Relaxed structures: CrTe2

Biaxial strain was applied to CrTe2 in the (001) plane. Positive strain is tensile. The atoms and the rest of the lattice relaxed, so that the only stress is the imposed one.

CrTe2 (started in Pnnm), spin-polarized, not the ground state, relaxed in r2SCAN (VASP):
{"group": "P2/m", "cell": {"a": 5.65, "b": 4.038, "c": 6.707, "beta": 90.02}, "sites": [["Cr", "1a", 0, 0, 0], ["Cr", "1h", 0.5, 0.5, 0.5], ["Te", "2m", 0.2241, 0, 0.3624], ["Te", "2n", 0.2759, 0.5, 0.8625]]}

CrTe2 (Pnnm), -1% biaxial strain in the (001) plane, spin-polarized, not the ground state, relaxed in PBEsol (VASP):
{"group": "Pnnm", "cell": {"a": 5.48, "b": 6.45, "c": 3.883}, "sites": [["Cr", "2a", 0, 0, 0], ["Te", "4g", 0.2221, 0.3573, 0]]}

CrTe2 (Pnnm), -1% biaxial strain in the (001) plane, spin-polarized, not the ground state, relaxed in r2SCAN (VASP):
{"group": "P2/m", "cell": {"a": 5.594, "b": 4.061, "c": 6.64, "beta": 90.01}, "sites": [["Cr", "1a", 0, 0, 0], ["Cr", "1h", 0.5, 0.5, 0.5], ["Te", "2m", 0.2251, 0, 0.3623], ["Te", "2n", 0.2749, 0.5, 0.8624]]}

CrTe2 (Pnnm), -0.5% biaxial strain in the (001) plane, spin-polarized, not the ground state, relaxed in PBEsol (VASP):
{"group": "Pnnm", "cell": {"a": 5.508, "b": 6.483, "c": 3.864}, "sites": [["Cr", "2a", 0, 0, 0], ["Te", "4g", 0.2214, 0.3569, 0]]}

CrTe2 (Pnnm), -0.5% biaxial strain in the (001) plane, spin-polarized, not the ground state, relaxed in r2SCAN (VASP):
{"group": "P2/m", "cell": {"a": 5.622, "b": 4.05, "c": 6.674, "beta": 90.01}, "sites": [["Cr", "1a", 0, 0, 0], ["Cr", "1h", 0.5, 0.5, 0.5], ["Te", "2m", 0.2246, 0, 0.3624], ["Te", "2n", 0.2754, 0.5, 0.8625]]}

CrTe2 (Pnnm), +0.5% biaxial strain in the (001) plane, spin-polarized, not the ground state, relaxed in PBEsol (VASP):
{"group": "Pnnm", "cell": {"a": 5.563, "b": 6.548, "c": 3.831}, "sites": [["Cr", "2a", 0, 0, 0], ["Te", "4g", 0.2201, 0.3564, 0]]}

CrTe2 (Pnnm), +0.5% biaxial strain in the (001) plane, spin-polarized, not the ground state, relaxed in r2SCAN (VASP):
{"group": "P2/m", "cell": {"a": 5.679, "b": 4.029, "c": 6.741, "beta": 90.01}, "sites": [["Cr", "1a", 0, 0, 0], ["Cr", "1h", 0.5, 0.5, 0.5], ["Te", "2m", 0.2235, 0, 0.3626], ["Te", "2n", 0.2765, 0.5, 0.8627]]}

CrTe2 (Pnnm), +1% biaxial strain in the (001) plane, spin-polarized, not the ground state, relaxed in PBEsol (VASP):
{"group": "Pnnm", "cell": {"a": 5.591, "b": 6.58, "c": 3.814}, "sites": [["Cr", "2a", 0, 0, 0], ["Te", "4g", 0.2195, 0.3561, 0]]}

CrTe2 (Pnnm), +1% biaxial strain in the (001) plane, spin-polarized, not the ground state, relaxed in r2SCAN (VASP):
{"group": "P2/m", "cell": {"a": 5.707, "b": 4.018, "c": 6.774, "beta": 90.01}, "sites": [["Cr", "1a", 0, 0, 0], ["Cr", "1h", 0.5, 0.5, 0.5], ["Te", "2m", 0.223, 0, 0.3627], ["Te", "2n", 0.277, 0.5, 0.8628]]}

CrTe2 (Pnnm), +1% biaxial strain in the (001) plane, other dimensions held, spin-polarized, not the ground state, relaxed in PBEsol (VASP):
{"group": "Pnnm", "cell": {"a": 5.591, "b": 6.58, "c": 3.847}, "sites": [["Cr", "2a", 0, 0, 0], ["Te", "4g", 0.2207, 0.3566, 0]]}

CrTe2 (Pnnm), +1% biaxial strain in the (001) plane, other dimensions held, spin-polarized, not the ground state, relaxed in r2SCAN (VASP):
{"group": "P2/m", "cell": {"a": 5.707, "b": 4.039, "c": 6.774, "beta": 90.01}, "sites": [["Cr", "1a", 0, 0, 0], ["Cr", "1h", 0.5, 0.5, 0.5], ["Te", "2m", 0.2237, 0, 0.3629], ["Te", "2n", 0.2763, 0.5, 0.863]]}
